Relaxed structures from a DFT study of the aqueous cleavage of the Ge-Ge bond of GeH(OH)2-GeH3 (a cluster model of germanium) by water; 3 further explicit waters

They can include metastable forms and fragments. Learned potentials proposed many of the starting structures.

The reactants' complex (2 Ge, 14 H and 6 O atoms, singlet), relaxed in B3LYP-D4 in a continuum of water:
22
pbc="F F F"
O -0.246 -0.185 1.489
Ge -1.141 0.796 0.24
O 0.051 1.119 -1.1
Ge -2.975 -0.61 -0.524
O 2.351 2.198 -0.131
O 0.781 -2.393 0.268
O 1.888 1.273 2.403
O 0.585 -1.319 -2.244
H 0.498 0.335 1.889
H -1.4 2.196 0.82
H 0.248 0.283 -1.594
H -3.57 -0.007 -1.808
H -4.056 -0.679 0.569
H -2.431 -2.019 -0.809
H -0.206 -1.666 -2.685
H 1.545 1.797 -0.549
H 0.184 -3.135 0.451
H 0.404 -1.628 0.775
H 2.127 1.661 1.522
H 1.634 2.03 2.952
H 3.103 1.756 -0.554
H 0.628 -1.802 -1.38

The products' complex (2 Ge, 14 H and 6 O atoms, singlet), relaxed in B3LYP-D4 in a continuum of water:
22
pbc="F F F"
O 0.574 -0.669 2.791
Ge 1.077 -1.16 1.158
O 1.779 0.359 0.459
Ge 1.107 -0.99 -3.102
O -0.039 2.278 -0.295
O -2.037 0.501 0.054
O -0.327 -1.661 0.179
O -1.95 0.378 2.791
H -0.331 -0.26 2.812
H 2.093 -2.29 1.208
H 2.275 0.178 -0.358
H 1.668 -0.712 -4.509
H 0.223 0.188 -2.661
H 0.275 -2.283 -3.129
H 0.656 1.642 0.006
H -0.039 2.985 0.369
H -1.402 1.238 -0.149
H -2.792 0.608 -0.544
H -0.987 -0.933 0.069
H 2.277 -1.155 -2.115
H -2.106 0.477 1.821
H -1.993 1.279 3.146

An intermediate (2 Ge, 14 H and 6 O atoms, singlet), relaxed in B3LYP-D4 in a continuum of water:
22
pbc="F F F"
O 2.445 -0.368 0.161
Ge 1.819 -1.649 1.299
O 0.723 -2.718 0.393
Ge -2.033 -1.199 -0.808
O -0.132 1.51 -2.522
O 0.977 1.7 -0.223
O 1.003 -0.707 2.566
O -0.815 1.176 1.571
H 2.823 -0.735 -0.656
H 2.945 -2.469 1.908
H -0.082 -2.252 0.021
H -2.05 -0.279 -2.132
H -2.679 -0.037 0.109
H -3.453 -1.857 -1.132
H -0.872 0.87 -2.426
H -0.547 2.338 -2.812
H 0.247 1.586 0.475
H 0.53 1.645 -1.149
H 0.328 -0.073 2.229
H 1.586 0.883 -0.115
H -1.576 0.754 1.114
H -1.185 1.88 2.128

An intermediate (2 Ge, 14 H and 6 O atoms, singlet), relaxed in B3LYP-D4 in a continuum of water:
22
pbc="F F F"
O 1.316 -0.451 1.528
Ge 0.853 0.255 -0.26
O -0.185 -1.319 -0.467
Ge 3.05 0.057 -1.291
O -2.57 1.228 -0.9
O -0.947 -0.13 2.855
O -2.302 -0.722 0.761
O -0.093 1.017 -1.846
H 1.654 -1.359 1.494
H 0.29 1.477 0.494
H -0.446 -1.412 -1.397
H 3.862 -1.079 -0.634
H 2.912 -0.241 -2.799
H 3.841 1.372 -1.131
H -2.649 2.125 -0.541
H -2.508 0.12 0.21
H -0.043 -0.304 2.437
H -1.655 1.186 -1.324
H -1.882 -0.44 1.658
H -1.472 -1.101 0.246
H 0.015 0.5 -2.66
H -1.042 -0.778 3.569

A reactant or product on its own (1 Ge, 4 H and 3 O atoms, singlet), relaxed in B3LYP-D4 in a continuum of water:
8
pbc="F F F"
O 0.919 1.041 0.982
Ge -0.116 0.253 -0.247
O 0.685 -1.227 -0.869
O -1.485 -0.182 0.819
H 1.737 1.402 0.603
H -0.473 1.106 -1.458
H 0.963 -1.829 -0.159
H -2.231 -0.564 0.329
